Relaxed structures from a DFT study of these cases:
- a 2-atom W cluster on bare TiN(111), ending in Ti
- a single W adatom on bare TiN(111), ending in Ti
- a 3-atom W cluster on bare TiN(111), ending in Ti
- a 4-atom W cluster on bare TiN(111), ending in Ti
- a 5-atom W cluster on bare TiN(111), ending in Ti
- a 6-atom W cluster on bare TiN(111), ending in Ti

They can include metastable forms and reference structures, such as a clean host or a free molecule. Learned potentials proposed many of the starting structures, and made any amorphous part.

A slab (N36O12Ti48W5), relaxed in PBEsol with the first 48 atoms held:
101
Lattice="10.3475 0 0 -5.1737 8.9612 0 0 0 26.7" pbc="T T F"
O 1.725 0 2
O 6.898 0 2
O -0.862 1.494 2
O 4.311 1.494 2
O 1.725 2.987 2
O 6.898 2.987 2
O -0.862 4.481 2
O 4.311 4.481 2
O -3.449 5.974 2
O 1.725 5.974 2
O -0.862 7.468 2
O 4.311 7.468 2
Ti 3.449 0 2.95
Ti 8.623 0 2.95
Ti 0.862 1.494 2.95
Ti 6.036 1.494 2.95
Ti -1.725 2.987 2.95
Ti 3.449 2.987 2.95
Ti 0.862 4.481 2.95
Ti 6.036 4.481 2.95
Ti -1.725 5.974 2.95
Ti 3.449 5.974 2.95
Ti -4.312 7.468 2.95
Ti 0.862 7.468 2.95
N 0 0 4.17
N 5.174 0 4.17
N 2.587 1.494 4.17
N 7.761 1.494 4.17
N 0 2.987 4.17
N 5.174 2.987 4.17
N -2.587 4.481 4.17
N 2.587 4.481 4.17
N 0 5.974 4.17
N 5.174 5.974 4.17
N -2.587 7.468 4.17
N 2.587 7.468 4.17
Ti 1.725 0 5.389
Ti 6.898 0 5.389
Ti -0.862 1.494 5.389
Ti 4.311 1.494 5.389
Ti 1.725 2.987 5.389
Ti 6.898 2.987 5.389
Ti -0.862 4.481 5.389
Ti 4.311 4.481 5.389
Ti -3.449 5.974 5.389
Ti 1.725 5.974 5.389
Ti -0.862 7.468 5.389
Ti 4.311 7.468 5.389
N 3.432 0.011 6.62
N 0.869 1.508 6.622
N 6.031 1.485 6.609
N -1.713 2.989 6.612
N 3.453 2.981 6.62
N 0.861 4.491 6.616
N 6.046 4.46 6.608
N -1.736 5.981 6.617
N 3.45 5.96 6.597
N -4.302 7.47 6.603
N 0.844 7.472 6.605
N 3.457 8.959 6.597
Ti 0.029 0.005 7.823
Ti 7.763 1.491 7.792
Ti -2.569 4.475 7.846
Ti 2.58 4.465 7.838
Ti -0.03 5.988 7.838
Ti 5.191 5.956 7.785
Ti 2.575 7.448 7.77
Ti 5.135 0.006 7.858
Ti 2.574 1.51 7.878
Ti 5.184 2.95 7.853
Ti 0.026 3.018 7.861
Ti -2.595 7.485 7.858
N 6.873 0 8.979
N -0.848 1.487 9.008
N 4.319 4.448 9.023
N 1.726 5.963 8.994
N 6.9 5.967 9.043
N 4.322 7.475 8.965
N 1.716 0.025 9.112
N 4.306 1.498 9.113
N 1.726 2.993 9.133
N 6.901 2.974 9.056
N -0.85 4.513 9.099
N -0.886 7.474 9.1
Ti 8.604 2.936 10.108
Ti 3.524 6.016 10.126
Ti 0.916 7.485 10.142
Ti 3.406 8.938 10.139
Ti 3.46 0.01 10.185
Ti 0.791 1.463 10.219
Ti 6.116 1.454 10.222
Ti 3.462 3.016 10.184
Ti 0.897 4.537 10.169
Ti 6.004 4.53 10.174
Ti -1.745 5.973 10.174
Ti 5.982 7.432 10.192
W 8.209 1.573 12.216
W 5.252 5.93 12.192
W 2.44 6.624 12.262
W 4.326 8.185 12.347
W 1.396 8.86 12.424

A slab (N36O12Ti48W5), relaxed in PBEsol with the first 48 atoms held:
101
Lattice="10.3475 0 0 -5.1737 8.9612 0 0 0 26.7" pbc="T T F"
O 1.725 0 2
O 6.898 0 2
O -0.862 1.494 2
O 4.311 1.494 2
O 1.725 2.987 2
O 6.898 2.987 2
O -0.862 4.481 2
O 4.311 4.481 2
O -3.449 5.974 2
O 1.725 5.974 2
O -0.862 7.468 2
O 4.311 7.468 2
Ti 3.449 0 2.95
Ti 8.623 0 2.95
Ti 0.862 1.494 2.95
Ti 6.036 1.494 2.95
Ti -1.725 2.987 2.95
Ti 3.449 2.987 2.95
Ti 0.862 4.481 2.95
Ti 6.036 4.481 2.95
Ti -1.725 5.974 2.95
Ti 3.449 5.974 2.95
Ti -4.312 7.468 2.95
Ti 0.862 7.468 2.95
N 0 0 4.17
N 5.174 0 4.17
N 2.587 1.494 4.17
N 7.761 1.494 4.17
N 0 2.987 4.17
N 5.174 2.987 4.17
N -2.587 4.481 4.17
N 2.587 4.481 4.17
N 0 5.974 4.17
N 5.174 5.974 4.17
N -2.587 7.468 4.17
N 2.587 7.468 4.17
Ti 1.725 0 5.389
Ti 6.898 0 5.389
Ti -0.862 1.494 5.389
Ti 4.311 1.494 5.389
Ti 1.725 2.987 5.389
Ti 6.898 2.987 5.389
Ti -0.862 4.481 5.389
Ti 4.311 4.481 5.389
Ti -3.449 5.974 5.389
Ti 1.725 5.974 5.389
Ti -0.862 7.468 5.389
Ti 4.311 7.468 5.389
N 3.459 0.018 6.619
N 0.871 1.488 6.62
N 6.043 1.488 6.613
N 3.441 2.991 6.613
N 8.63 2.969 6.611
N 0.853 4.475 6.617
N 6.034 4.478 6.59
N -1.715 5.982 6.603
N 3.43 5.971 6.611
N -4.309 7.481 6.603
N 0.853 7.472 6.62
N 3.449 8.95 6.617
Ti 7.767 1.461 7.847
Ti 0.008 2.957 7.847
Ti 5.167 2.975 7.818
Ti -2.571 4.479 7.778
Ti 2.556 4.47 7.847
Ti 5.164 5.987 7.778
Ti -2.576 7.486 7.819
Ti 2.556 7.46 7.847
Ti 5.195 0.019 7.862
Ti 10.344 0.004 7.857
Ti 2.592 1.521 7.862
Ti 0.005 5.973 7.857
N 1.728 0.005 9.049
N 6.9 2.974 9
N -0.856 4.476 9.024
N 4.299 4.476 9
N -3.432 6.004 8.968
N -0.86 7.473 9.049
N 4.304 7.47 9.024
N 4.32 1.508 9.082
N 9.494 1.463 9.108
N 1.717 2.981 9.13
N 1.693 5.967 9.108
N 1.723 8.951 9.13
Ti -1.744 3.027 10.104
Ti 6.041 4.49 10.065
Ti 3.494 5.977 10.104
Ti 0.883 1.457 10.184
Ti 6.018 1.582 10.222
Ti 3.535 3.016 10.222
Ti 0.823 4.462 10.175
Ti -1.796 5.958 10.192
Ti 6.057 7.398 10.192
Ti 0.82 7.467 10.184
Ti -1.745 8.925 10.156
Ti 3.453 8.918 10.176
W 5.448 3.463 12.24
W 7.779 4.397 12.273
W 5.092 5.948 12.273
W -2.698 7.275 12.284
W 6.799 5.801 13.939

A slab (N36O12Ti48W5), relaxed in PBEsol with the first 48 atoms held:
101
Lattice="10.3475 0 0 -5.1737 8.9612 0 0 0 26.7" pbc="T T F"
O 1.725 0 2
O 6.898 0 2
O -0.862 1.494 2
O 4.311 1.494 2
O 1.725 2.987 2
O 6.898 2.987 2
O -0.862 4.481 2
O 4.311 4.481 2
O -3.449 5.974 2
O 1.725 5.974 2
O -0.862 7.468 2
O 4.311 7.468 2
Ti 3.449 0 2.95
Ti 8.623 0 2.95
Ti 0.862 1.494 2.95
Ti 6.036 1.494 2.95
Ti -1.725 2.987 2.95
Ti 3.449 2.987 2.95
Ti 0.862 4.481 2.95
Ti 6.036 4.481 2.95
Ti -1.725 5.974 2.95
Ti 3.449 5.974 2.95
Ti -4.312 7.468 2.95
Ti 0.862 7.468 2.95
N 0 0 4.17
N 5.174 0 4.17
N 2.587 1.494 4.17
N 7.761 1.494 4.17
N 0 2.987 4.17
N 5.174 2.987 4.17
N -2.587 4.481 4.17
N 2.587 4.481 4.17
N 0 5.974 4.17
N 5.174 5.974 4.17
N -2.587 7.468 4.17
N 2.587 7.468 4.17
Ti 1.725 0 5.389
Ti 6.898 0 5.389
Ti -0.862 1.494 5.389
Ti 4.311 1.494 5.389
Ti 1.725 2.987 5.389
Ti 6.898 2.987 5.389
Ti -0.862 4.481 5.389
Ti 4.311 4.481 5.389
Ti -3.449 5.974 5.389
Ti 1.725 5.974 5.389
Ti -0.862 7.468 5.389
Ti 4.311 7.468 5.389
N 3.459 0.017 6.623
N 0.875 1.487 6.618
N 6.041 1.489 6.614
N 3.443 2.989 6.614
N 8.63 2.969 6.608
N 0.852 4.476 6.614
N 6.033 4.476 6.594
N -1.718 5.983 6.603
N 3.429 5.972 6.608
N -4.307 7.478 6.603
N 0.85 7.475 6.619
N 3.45 8.95 6.614
Ti 7.765 1.459 7.841
Ti 0.016 2.958 7.843
Ti 5.17 2.98 7.833
Ti -2.575 4.477 7.776
Ti 2.555 4.467 7.841
Ti 5.164 5.983 7.776
Ti -2.576 7.486 7.834
Ti 2.553 7.467 7.843
Ti 0.001 0.003 7.851
Ti 5.192 0.02 7.869
Ti 2.595 1.52 7.869
Ti 0.002 5.977 7.851
N 6.895 2.979 8.999
N -0.853 4.474 9.013
N 4.306 4.474 8.999
N -3.431 6.006 8.975
N 4.301 7.472 9.013
N 1.73 0.001 9.061
N 4.322 1.512 9.099
N 9.501 1.458 9.093
N 1.722 2.981 9.129
N 1.686 5.97 9.093
N -0.864 7.473 9.061
N 1.72 8.956 9.129
Ti -1.736 3.015 10.082
Ti 6.057 4.517 10.099
Ti 3.479 5.979 10.082
Ti 0.875 1.46 10.182
Ti 6.037 1.586 10.221
Ti 3.529 3.034 10.221
Ti 0.826 4.462 10.171
Ti -1.787 5.934 10.193
Ti 6.032 7.394 10.193
Ti 0.827 7.462 10.182
Ti -1.744 8.927 10.171
Ti 3.451 8.92 10.171
W 5.513 3.575 12.296
W -2.432 4.265 12.27
W 4.91 6 12.27
W -2.791 7.114 12.277
W 6.691 5.614 13.867

A slab (N36O12Ti48W5, net moment 1.6 μB), relaxed in r2SCAN+rVV10 with the first 48 atoms held:
101
Lattice="10.3475 0 0 -5.1737 8.9612 0 0 0 26.7" pbc="T T F"
O 1.725 0 2
O 6.898 0 2
O -0.862 1.494 2
O 4.311 1.494 2
O 1.725 2.987 2
O 6.898 2.987 2
O -0.862 4.481 2
O 4.311 4.481 2
O -3.449 5.974 2
O 1.725 5.974 2
O -0.862 7.468 2
O 4.311 7.468 2
Ti 3.449 0 2.95
Ti 8.623 0 2.95
Ti 0.862 1.494 2.95
Ti 6.036 1.494 2.95
Ti -1.725 2.987 2.95
Ti 3.449 2.987 2.95
Ti 0.862 4.481 2.95
Ti 6.036 4.481 2.95
Ti -1.725 5.974 2.95
Ti 3.449 5.974 2.95
Ti -4.312 7.468 2.95
Ti 0.862 7.468 2.95
N 0 0 4.17
N 5.174 0 4.17
N 2.587 1.494 4.17
N 7.761 1.494 4.17
N 0 2.987 4.17
N 5.174 2.987 4.17
N -2.587 4.481 4.17
N 2.587 4.481 4.17
N 0 5.974 4.17
N 5.174 5.974 4.17
N -2.587 7.468 4.17
N 2.587 7.468 4.17
Ti 1.725 0 5.389
Ti 6.898 0 5.389
Ti -0.862 1.494 5.389
Ti 4.311 1.494 5.389
Ti 1.725 2.987 5.389
Ti 6.898 2.987 5.389
Ti -0.862 4.481 5.389
Ti 4.311 4.481 5.389
Ti -3.449 5.974 5.389
Ti 1.725 5.974 5.389
Ti -0.862 7.468 5.389
Ti 4.311 7.468 5.389
N 3.446 0.007 6.607
N 0.85 1.498 6.618
N 6.039 1.501 6.617
N 3.453 3.002 6.62
N 8.622 2.985 6.631
N 0.869 4.476 6.636
N 6.047 4.491 6.628
N -1.711 5.969 6.626
N 3.452 5.974 6.633
N 0.861 7.457 6.626
N 6.026 7.466 6.617
N 3.431 8.958 6.626
Ti 10.315 0.003 7.831
Ti 2.566 1.521 7.816
Ti -2.59 7.461 7.819
Ti 0.006 8.954 7.819
Ti 7.75 1.502 7.873
Ti -0.006 2.988 7.876
Ti 5.186 3.011 7.855
Ti -2.565 4.48 7.875
Ti 2.601 4.487 7.882
Ti 0.013 5.955 7.882
Ti 5.179 5.978 7.882
Ti 2.572 7.449 7.876
N 1.725 0.007 9.022
N 4.318 1.523 9.002
N 9.466 1.486 9.09
N 1.715 2.993 9.076
N 6.906 3.005 9.093
N -0.856 4.468 9.121
N 4.324 4.494 9.105
N -3.432 5.957 9.075
N 1.731 5.958 9.129
N -0.876 7.462 9.052
N 4.293 7.476 9.078
N 1.724 8.942 9.062
Ti 3.497 0.044 10.174
Ti 0.878 1.437 10.227
Ti 6.008 1.477 10.217
Ti 3.454 2.94 10.219
Ti 8.616 2.968 10.237
Ti 0.868 4.454 10.232
Ti 6.033 4.471 10.239
Ti -1.763 6.026 10.213
Ti 3.459 5.993 10.246
Ti -4.294 7.516 10.199
Ti 0.812 7.536 10.232
Ti 3.468 8.953 10.254
W 4.818 2.264 12.314
W -4.82 8.763 12.278
W -2.384 7.802 12.36
W 0.033 8.894 12.426
W 2.501 1.23 12.459

A slab (N36O12Ti48W5), relaxed in RPBE with the first 48 atoms held:
101
Lattice="10.3475 0 0 -5.1737 8.9612 0 0 0 26.7" pbc="T T F"
O 1.725 0 2
O 6.898 0 2
O -0.862 1.494 2
O 4.311 1.494 2
O 1.725 2.987 2
O 6.898 2.987 2
O -0.862 4.481 2
O 4.311 4.481 2
O -3.449 5.974 2
O 1.725 5.974 2
O -0.862 7.468 2
O 4.311 7.468 2
Ti 3.449 0 2.95
Ti 8.623 0 2.95
Ti 0.862 1.494 2.95
Ti 6.036 1.494 2.95
Ti -1.725 2.987 2.95
Ti 3.449 2.987 2.95
Ti 0.862 4.481 2.95
Ti 6.036 4.481 2.95
Ti -1.725 5.974 2.95
Ti 3.449 5.974 2.95
Ti -4.312 7.468 2.95
Ti 0.862 7.468 2.95
N 0 0 4.17
N 5.174 0 4.17
N 2.587 1.494 4.17
N 7.761 1.494 4.17
N 0 2.987 4.17
N 5.174 2.987 4.17
N -2.587 4.481 4.17
N 2.587 4.481 4.17
N 0 5.974 4.17
N 5.174 5.974 4.17
N -2.587 7.468 4.17
N 2.587 7.468 4.17
Ti 1.725 0 5.389
Ti 6.898 0 5.389
Ti -0.862 1.494 5.389
Ti 4.311 1.494 5.389
Ti 1.725 2.987 5.389
Ti 6.898 2.987 5.389
Ti -0.862 4.481 5.389
Ti 4.311 4.481 5.389
Ti -3.449 5.974 5.389
Ti 1.725 5.974 5.389
Ti -0.862 7.468 5.389
Ti 4.311 7.468 5.389
N 3.447 0.006 6.643
N 0.852 1.497 6.654
N 6.038 1.501 6.651
N 3.453 3.002 6.655
N 8.621 2.984 6.663
N 0.869 4.476 6.669
N 6.047 4.49 6.661
N -1.711 5.971 6.66
N 3.453 5.974 6.666
N 0.86 7.457 6.66
N 6.028 7.467 6.651
N 3.433 8.957 6.661
Ti 10.316 0.002 7.89
Ti 2.567 1.52 7.876
Ti 7.749 1.501 7.925
Ti -0.006 2.989 7.929
Ti 5.185 3.013 7.912
Ti -2.561 4.479 7.927
Ti 2.601 4.487 7.937
Ti 0.014 5.953 7.937
Ti 5.179 5.978 7.933
Ti 2.57 7.446 7.931
Ti -2.589 7.463 7.879
Ti 0.005 8.954 7.877
N 1.724 0.007 9.105
N 4.318 1.525 9.085
N -0.874 7.462 9.131
N 1.726 8.942 9.141
N 9.464 1.487 9.169
N 1.713 2.993 9.158
N 6.907 3.004 9.17
N -0.853 4.466 9.208
N 4.326 4.497 9.186
N -3.432 5.957 9.15
N 1.733 5.959 9.218
N 4.292 7.472 9.156
Ti 3.496 0.043 10.277
Ti 0.874 1.44 10.325
Ti 6.006 1.476 10.309
Ti 3.453 2.949 10.317
Ti 8.614 2.964 10.325
Ti 0.868 4.455 10.318
Ti 6.037 4.472 10.326
Ti -1.763 6.021 10.301
Ti 3.464 5.994 10.337
Ti -4.292 7.512 10.298
Ti 0.811 7.536 10.328
Ti 3.463 8.951 10.347
W -4.843 8.756 12.409
W 4.84 2.309 12.456
W -2.379 7.794 12.504
W 2.499 1.245 12.607
W 0.055 8.916 12.575

A slab (N36O12Ti48W5, net moment 0.8 μB), relaxed in r2SCAN+rVV10 with the first 48 atoms held:
101
Lattice="10.3475 0 0 -5.1737 8.9612 0 0 0 26.7" pbc="T T F"
O 1.725 0 2
O 6.898 0 2
O -0.862 1.494 2
O 4.311 1.494 2
O 1.725 2.987 2
O 6.898 2.987 2
O -0.862 4.481 2
O 4.311 4.481 2
O -3.449 5.974 2
O 1.725 5.974 2
O -0.862 7.468 2
O 4.311 7.468 2
Ti 3.449 0 2.95
Ti 8.623 0 2.95
Ti 0.862 1.494 2.95
Ti 6.036 1.494 2.95
Ti -1.725 2.987 2.95
Ti 3.449 2.987 2.95
Ti 0.862 4.481 2.95
Ti 6.036 4.481 2.95
Ti -1.725 5.974 2.95
Ti 3.449 5.974 2.95
Ti -4.312 7.468 2.95
Ti 0.862 7.468 2.95
N 0 0 4.17
N 5.174 0 4.17
N 2.587 1.494 4.17
N 7.761 1.494 4.17
N 0 2.987 4.17
N 5.174 2.987 4.17
N -2.587 4.481 4.17
N 2.587 4.481 4.17
N 0 5.974 4.17
N 5.174 5.974 4.17
N -2.587 7.468 4.17
N 2.587 7.468 4.17
Ti 1.725 0 5.389
Ti 6.898 0 5.389
Ti -0.862 1.494 5.389
Ti 4.311 1.494 5.389
Ti 1.725 2.987 5.389
Ti 6.898 2.987 5.389
Ti -0.862 4.481 5.389
Ti 4.311 4.481 5.389
Ti -3.449 5.974 5.389
Ti 1.725 5.974 5.389
Ti -0.862 7.468 5.389
Ti 4.311 7.468 5.389
N 3.459 0.017 6.633
N 0.871 1.49 6.634
N 6.042 1.49 6.627
N 3.442 2.991 6.627
N 8.629 2.972 6.625
N 0.855 4.477 6.631
N 6.035 4.478 6.605
N -1.716 5.983 6.616
N 3.433 5.972 6.625
N -4.309 7.479 6.616
N 0.855 7.473 6.634
N 3.45 8.953 6.631
Ti 5.168 2.978 7.844
Ti -2.571 4.478 7.803
Ti 5.164 5.987 7.802
Ti -2.576 7.487 7.841
Ti -0.003 0.005 7.88
Ti 5.191 0.018 7.889
Ti 2.594 1.518 7.889
Ti 7.766 1.467 7.87
Ti 0.011 2.964 7.87
Ti 2.561 4.472 7.87
Ti 0.006 5.974 7.88
Ti 2.561 7.466 7.87
N 6.901 2.973 9.031
N -0.853 4.474 9.048
N 4.298 4.476 9.031
N -3.432 6.003 9
N 4.301 7.473 9.048
N 1.729 0.006 9.077
N 4.321 1.51 9.11
N 9.496 1.47 9.115
N 1.719 2.985 9.133
N 1.699 5.972 9.115
N -0.86 7.475 9.077
N 1.725 8.955 9.133
Ti 6.04 4.487 10.127
Ti 0.877 1.471 10.246
Ti -1.738 3.022 10.157
Ti 0.829 4.465 10.241
Ti -1.791 5.956 10.238
Ti 3.485 5.98 10.157
Ti 6.053 7.401 10.238
Ti 0.836 7.469 10.246
Ti -1.743 8.929 10.222
Ti 3.452 8.925 10.241
Ti 6.025 1.569 10.276
Ti 3.519 3.015 10.276
W 5.467 3.495 12.319
W -2.539 4.399 12.338
W 5.079 5.976 12.338
W -2.7 7.273 12.33
W 6.792 5.789 14

A slab (N36O12Ti48W5, net moment 0.5 μB), relaxed in RPBE with the first 48 atoms held:
101
Lattice="10.3475 0 0 -5.1737 8.9612 0 0 0 26.7" pbc="T T F"
O 1.725 0 2
O 6.898 0 2
O -0.862 1.494 2
O 4.311 1.494 2
O 1.725 2.987 2
O 6.898 2.987 2
O -0.862 4.481 2
O 4.311 4.481 2
O -3.449 5.974 2
O 1.725 5.974 2
O -0.862 7.468 2
O 4.311 7.468 2
Ti 3.449 0 2.95
Ti 8.623 0 2.95
Ti 0.862 1.494 2.95
Ti 6.036 1.494 2.95
Ti -1.725 2.987 2.95
Ti 3.449 2.987 2.95
Ti 0.862 4.481 2.95
Ti 6.036 4.481 2.95
Ti -1.725 5.974 2.95
Ti 3.449 5.974 2.95
Ti -4.312 7.468 2.95
Ti 0.862 7.468 2.95
N 0 0 4.17
N 5.174 0 4.17
N 2.587 1.494 4.17
N 7.761 1.494 4.17
N 0 2.987 4.17
N 5.174 2.987 4.17
N -2.587 4.481 4.17
N 2.587 4.481 4.17
N 0 5.974 4.17
N 5.174 5.974 4.17
N -2.587 7.468 4.17
N 2.587 7.468 4.17
Ti 1.725 0 5.389
Ti 6.898 0 5.389
Ti -0.862 1.494 5.389
Ti 4.311 1.494 5.389
Ti 1.725 2.987 5.389
Ti 6.898 2.987 5.389
Ti -0.862 4.481 5.389
Ti 4.311 4.481 5.389
Ti -3.449 5.974 5.389
Ti 1.725 5.974 5.389
Ti -0.862 7.468 5.389
Ti 4.311 7.468 5.389
N 6.036 4.48 6.641
N 3.458 0.015 6.664
N 0.869 1.489 6.666
N 6.043 1.49 6.66
N 3.442 2.992 6.66
N 8.629 2.972 6.659
N 0.854 4.476 6.664
N -1.717 5.981 6.651
N 3.433 5.972 6.659
N -4.309 7.478 6.651
N 0.855 7.472 6.666
N 3.449 8.952 6.664
Ti 5.195 0.018 7.936
Ti 10.342 0.005 7.935
Ti 2.592 1.521 7.936
Ti 7.766 1.465 7.926
Ti 0.009 2.96 7.924
Ti 5.169 2.979 7.901
Ti -2.572 4.478 7.861
Ti 2.559 4.471 7.926
Ti 0.006 5.972 7.935
Ti 5.164 5.986 7.861
Ti -2.577 7.485 7.898
Ti 2.559 7.461 7.924
N 1.729 0.007 9.15
N 6.901 2.977 9.112
N -0.856 4.475 9.131
N 4.301 4.478 9.112
N -3.432 6.005 9.085
N -0.859 7.474 9.15
N 4.303 7.47 9.131
N 4.321 1.51 9.181
N 9.495 1.465 9.204
N 1.715 2.982 9.222
N 1.695 5.969 9.204
N 1.725 8.951 9.222
Ti 6.041 4.489 10.23
Ti 0.882 1.462 10.332
Ti -1.739 3.02 10.254
Ti 0.827 4.463 10.325
Ti -1.784 5.962 10.345
Ti 3.485 5.978 10.254
Ti 6.055 7.41 10.345
Ti 0.825 7.469 10.332
Ti -1.739 8.936 10.293
Ti 3.452 8.922 10.325
Ti 6.02 1.567 10.368
Ti 3.521 3.01 10.368
W 5.443 3.454 12.445
W 7.796 4.416 12.488
W 5.1 5.973 12.488
W -2.667 7.328 12.478
W 6.832 5.859 14.181

A slab (N36O12Ti48W6), relaxed in PBEsol with the first 48 atoms held:
102
Lattice="10.3475 0 0 -5.1737 8.9612 0 0 0 26.7" pbc="T T F"
O 1.725 0 2
O 6.898 0 2
O -0.862 1.494 2
O 4.311 1.494 2
O 1.725 2.987 2
O 6.898 2.987 2
O -0.862 4.481 2
O 4.311 4.481 2
O -3.449 5.974 2
O 1.725 5.974 2
O -0.862 7.468 2
O 4.311 7.468 2
Ti 3.449 0 2.95
Ti 8.623 0 2.95
Ti 0.862 1.494 2.95
Ti 6.036 1.494 2.95
Ti -1.725 2.987 2.95
Ti 3.449 2.987 2.95
Ti 0.862 4.481 2.95
Ti 6.036 4.481 2.95
Ti -1.725 5.974 2.95
Ti 3.449 5.974 2.95
Ti -4.312 7.468 2.95
Ti 0.862 7.468 2.95
N 0 0 4.17
N 5.174 0 4.17
N 2.587 1.494 4.17
N 7.761 1.494 4.17
N 0 2.987 4.17
N 5.174 2.987 4.17
N -2.587 4.481 4.17
N 2.587 4.481 4.17
N 0 5.974 4.17
N 5.174 5.974 4.17
N -2.587 7.468 4.17
N 2.587 7.468 4.17
Ti 1.725 0 5.389
Ti 6.898 0 5.389
Ti -0.862 1.494 5.389
Ti 4.311 1.494 5.389
Ti 1.725 2.987 5.389
Ti 6.898 2.987 5.389
Ti -0.862 4.481 5.389
Ti 4.311 4.481 5.389
Ti -3.449 5.974 5.389
Ti 1.725 5.974 5.389
Ti -0.862 7.468 5.389
Ti 4.311 7.468 5.389
N 3.451 0.017 6.606
N 8.62 0.009 6.608
N 0.878 1.495 6.616
N 6.043 1.514 6.62
N -1.71 2.991 6.609
N 3.461 2.979 6.629
N 0.875 4.465 6.606
N 6.015 4.483 6.617
N -1.728 5.979 6.588
N 3.446 5.96 6.609
N 0.865 7.48 6.593
N 6.015 7.464 6.608
Ti 5.173 0.028 7.814
Ti 10.334 0.011 7.83
Ti 7.779 1.516 7.836
Ti 7.737 4.478 7.785
Ti 0.013 5.97 7.766
Ti -2.605 7.507 7.787
Ti 2.595 7.464 7.801
Ti 2.6 1.49 7.873
Ti 0.026 2.974 7.86
Ti 5.192 3.002 7.898
Ti 2.588 4.449 7.862
Ti 5.13 5.955 7.862
N 6.893 0.014 9.008
N -0.854 4.465 8.985
N 1.733 5.955 8.991
N 6.877 5.977 8.987
N -0.87 7.486 8.97
N 1.735 0.016 9.071
N -0.83 1.5 9.094
N 4.322 1.489 9.1
N 1.739 2.977 9.123
N 6.894 3.012 9.097
N 4.316 4.474 9.146
N 4.291 7.467 9.054
Ti -1.707 5.962 10.027
Ti -1.747 3.058 10.134
Ti 0.868 7.435 10.126
Ti -4.27 7.464 10.096
Ti 3.409 8.935 10.106
Ti 6.028 1.417 10.243
Ti 0.881 1.475 10.167
Ti 3.456 3.005 10.214
Ti 0.851 4.561 10.235
Ti 3.38 6.003 10.231
Ti 6.148 4.548 10.305
Ti -1.632 8.869 10.273
W -2.299 4.502 12.218
W -2.972 6.748 12.235
W 1.953 5.546 12.315
W -0.394 6.509 12.321
W 2.124 7.99 12.306
W 5.044 0.038 12.355

A slab (N36O12Ti48W6), relaxed in PBEsol with the first 48 atoms held:
102
Lattice="10.3475 0 0 -5.1737 8.9612 0 0 0 26.7" pbc="T T F"
O 1.725 0 2
O 6.898 0 2
O -0.862 1.494 2
O 4.311 1.494 2
O 1.725 2.987 2
O 6.898 2.987 2
O -0.862 4.481 2
O 4.311 4.481 2
O -3.449 5.974 2
O 1.725 5.974 2
O -0.862 7.468 2
O 4.311 7.468 2
Ti 3.449 0 2.95
Ti 8.623 0 2.95
Ti 0.862 1.494 2.95
Ti 6.036 1.494 2.95
Ti -1.725 2.987 2.95
Ti 3.449 2.987 2.95
Ti 0.862 4.481 2.95
Ti 6.036 4.481 2.95
Ti -1.725 5.974 2.95
Ti 3.449 5.974 2.95
Ti -4.312 7.468 2.95
Ti 0.862 7.468 2.95
N 0 0 4.17
N 5.174 0 4.17
N 2.587 1.494 4.17
N 7.761 1.494 4.17
N 0 2.987 4.17
N 5.174 2.987 4.17
N -2.587 4.481 4.17
N 2.587 4.481 4.17
N 0 5.974 4.17
N 5.174 5.974 4.17
N -2.587 7.468 4.17
N 2.587 7.468 4.17
Ti 1.725 0 5.389
Ti 6.898 0 5.389
Ti -0.862 1.494 5.389
Ti 4.311 1.494 5.389
Ti 1.725 2.987 5.389
Ti 6.898 2.987 5.389
Ti -0.862 4.481 5.389
Ti 4.311 4.481 5.389
Ti -3.449 5.974 5.389
Ti 1.725 5.974 5.389
Ti -0.862 7.468 5.389
Ti 4.311 7.468 5.389
N 3.432 0.005 6.618
N 8.627 0.006 6.6
N 0.863 1.504 6.616
N 6.034 1.498 6.605
N -1.715 2.994 6.615
N 3.459 2.982 6.615
N 0.869 4.489 6.613
N 6.046 4.472 6.621
N -1.737 5.982 6.615
N 3.459 5.963 6.6
N -4.31 7.464 6.609
N 0.851 7.471 6.599
Ti 0.001 0.007 7.812
Ti 5.146 0.014 7.822
Ti 7.763 1.494 7.809
Ti 0.022 3.019 7.846
Ti 2.602 4.462 7.835
Ti -0.027 5.97 7.825
Ti 5.192 5.951 7.842
Ti 2.595 7.462 7.777
Ti 2.572 1.508 7.86
Ti 5.182 2.978 7.857
Ti -2.571 4.489 7.856
Ti -2.609 7.472 7.862
N 6.906 0.003 8.99
N 9.471 1.469 9.027
N 6.904 2.988 9.043
N 1.722 5.964 8.968
N -0.897 7.476 9.045
N 4.319 7.481 8.979
N 1.716 0.009 9.069
N 4.31 1.5 9.077
N 1.741 3.01 9.104
N -0.855 4.507 9.1
N 4.332 4.456 9.078
N -3.44 5.973 9.099
Ti 0.818 1.465 10.137
Ti 8.606 2.94 10.13
Ti 3.447 6.019 10.107
Ti 0.86 7.474 10.071
Ti 3.485 0.017 10.181
Ti 6.105 1.438 10.198
Ti 3.465 2.99 10.175
Ti 0.894 4.543 10.162
Ti 6.05 4.502 10.196
Ti -1.707 5.994 10.19
Ti 5.967 7.492 10.186
Ti 3.42 8.899 10.277
W 7.817 1.726 12.319
W 1.973 6.589 12.318
W 4.48 6.914 12.265
W 0.589 8.813 12.276
W 10.013 0.385 12.357
W 2.649 8.648 13.611
